Relaxed surfaces of Po3Y2 (R-3m)

Miller indices refer to the conventional cell with roughly a = 4.5 Å, c = 32.3 Å. A slab's termination, or an adsorbate's site, needn't be the most stable one. Unless it was free, the lattice is the bulk crystal's, which may come from another functional.

A (0001) slab (Po3Y2), relaxed in r2SCAN:
5
Lattice="4.4755 0 0 -2.2378 3.8759 0 0 0 22.7504" pbc="T T F"
Po 0 0 7.66
Y 2.238 1.292 9.306
Po 0 2.584 11.375
Y 0 0 13.444
Po 2.238 1.292 15.091
